Relaxed surfaces of Y6CrTe2 (P-62m)

Miller indices refer to the conventional cell with roughly a = 8.3 Å, c = 4.3 Å. A slab's termination, or an adsorbate's site, needn't be the most stable one. Unless it was free, the lattice is the bulk crystal's, which may come from another functional.

A (10-10) slab (4 Cr, 8 Te and 24 Y atoms), relaxed in r2SCAN:
36
Lattice="8.3108 0 0 0 8.4758 0 0 0 28.2761" pbc="T T F"
Y 6.01 0 7.925
Y 6.01 4.238 7.925
Te 0.026 2.119 8.273
Te 0.026 6.357 8.273
Y 3.142 2.119 8.633
Y 3.142 6.357 8.633
Cr 4.091 0 10.46
Cr 4.091 4.238 10.46
Y 0.812 0 10.566
Y 6.109 2.119 10.587
Y 0.812 4.238 10.566
Y 6.109 6.357 10.587
Y 3.124 2.119 12.262
Y 3.124 6.357 12.262
Te 8.285 2.119 12.943
Te 8.285 6.357 12.943
Y 5.798 0 13.448
Y 5.798 4.238 13.448
Y 1.642 0 14.828
Y 1.642 4.238 14.828
Te 4.13 2.119 15.333
Te 4.13 6.357 15.333
Y 7.279 2.119 16.014
Y 7.279 6.357 16.014
Y 4.967 0 17.71
Y 1.953 2.119 17.689
Y 4.967 4.238 17.71
Y 1.953 6.357 17.689
Cr 8.246 0 17.816
Cr 8.246 4.238 17.816
Y 7.298 2.119 19.643
Y 7.298 6.357 19.643
Te 4.181 2.119 20.003
Te 4.181 6.357 20.003
Y 1.855 0 20.351
Y 1.855 4.238 20.351

A (11-20) slab (6 Cr, 12 Te and 36 Y atoms, net moment 0.6 μB), relaxed in r2SCAN with the first 18 atoms held:
54
Lattice="8.4758 0 0 0 14.3947 0 0 0 26.6481" pbc="T T F"
Y 2.119 1.754 11.805
Y 6.357 1.754 11.805
Y 2.119 12.641 11.805
Y 6.357 12.641 11.805
Cr 0 0 12.818
Cr 4.238 0 12.818
Te 2.119 4.798 12.818
Te 6.357 4.798 12.818
Te 2.119 9.596 12.818
Te 6.357 9.596 12.818
Y 0 7.197 13.637
Y 4.238 7.197 13.637
Y 0 2.889 14.486
Y 4.238 2.889 14.486
Y 0 11.505 14.486
Y 4.238 11.505 14.486
Y 2.119 0 14.843
Y 6.357 0 14.843
Y 2.119 5.358 7.645
Y 6.357 5.358 7.645
Y 2.119 9.037 7.645
Y 6.357 9.037 7.645
Te 2.119 2.371 8.727
Te 6.357 2.371 8.727
Cr 0 7.197 8.725
Cr 4.238 7.197 8.717
Te 2.119 12.024 8.727
Te 6.357 12.024 8.727
Y 0 0 9.509
Y 4.238 0 9.502
Y 0 4.317 10.316
Y 4.238 4.316 10.316
Y 0 10.077 10.316
Y 4.238 10.079 10.316
Y 2.127 7.197 10.639
Y 6.349 7.197 10.639
Y 2.146 5.459 15.993
Y 6.33 5.459 15.993
Y 2.146 8.935 15.993
Y 6.33 8.935 15.993
Te 2.122 2.347 17.014
Te 6.354 2.347 17.014
Cr 0 7.197 17.003
Te 2.122 12.048 17.014
Te 6.354 12.048 17.014
Cr 4.238 7.197 17.146
Y 4.238 0 17.545
Y 0 0 17.565
Y 0 4.297 18.42
Y 4.238 4.309 18.44
Y 0 10.097 18.42
Y 4.238 10.086 18.44
Y 2.039 7.197 19.119
Y 6.437 7.197 19.119

A (21-30) slab (8 Cr, 16 Te and 48 Y atoms, net moment 4.7 μB), relaxed in r2SCAN with the first 24 atoms held:
72
Lattice="8.4758 0 0 0 21.9882 0 0 0 26.9708" pbc="T T F"
Cr 0 1.571 11.696
Cr 4.238 1.571 11.696
Te 2.119 18.847 12.603
Te 6.357 18.847 12.603
Y 0 4.723 12.788
Y 4.238 4.723 12.788
Y 2.119 10.954 13.091
Y 6.357 10.954 13.091
Te 2.119 14.135 13.509
Te 6.357 14.135 13.509
Y 2.119 1.953 13.684
Y 6.357 1.953 13.684
Y 2.119 7.51 13.753
Y 6.357 7.51 13.753
Y 0 16.646 13.86
Y 4.238 16.646 13.86
Y 0 21.037 13.88
Y 4.238 21.037 13.88
Cr 0 9.424 14.416
Cr 4.238 9.424 14.416
Te 2.119 4.712 15.323
Te 6.357 4.712 15.323
Y 0 12.576 15.508
Y 4.238 12.576 15.508
Y 2.126 17.21 7.643
Y 6.35 17.21 7.643
Te 2.122 20.297 8.191
Te 6.354 20.297 8.191
Y 2.118 13.644 8.334
Y 6.358 13.644 8.334
Y 0 0.643 8.637
Y 4.238 0.657 8.622
Cr 0 15.642 9.064
Cr 4.238 15.628 9.058
Te 2.119 10.936 9.946
Te 6.357 10.936 9.946
Y 0 18.775 10.086
Y 4.238 18.764 10.089
Y 2.13 3.135 10.254
Y 6.346 3.135 10.254
Te 2.121 6.306 10.858
Te 6.355 6.306 10.858
Y 2.125 16.032 10.931
Y 6.351 16.032 10.931
Y 4.238 8.777 11.135
Y 4.238 13.145 11.148
Y 2.128 21.65 11.098
Y 6.347 21.65 11.098
Y 0 8.78 11.154
Y 0 13.146 11.153
Y 2.06 18.859 15.828
Y 6.416 18.859 15.828
Te 2.105 0.122 16.298
Te 6.37 0.122 16.298
Y 4.238 2.528 16.335
Y 0 2.536 16.357
Y 0 6.845 16.364
Y 4.238 6.794 16.408
Y 2.12 9.768 16.524
Y 6.356 9.768 16.524
Y 2.111 15.48 16.455
Y 6.364 15.48 16.455
Cr 4.238 17.381 17.179
Cr 0 17.338 17.294
Te 2.113 12.629 17.914
Te 6.363 12.629 17.914
Y 4.238 20.416 18.014
Y 0 20.452 18.043
Y 4.238 14.717 19.004
Y 0 14.759 19.024
Y 2.152 17.717 19.248
Y 6.324 17.717 19.248
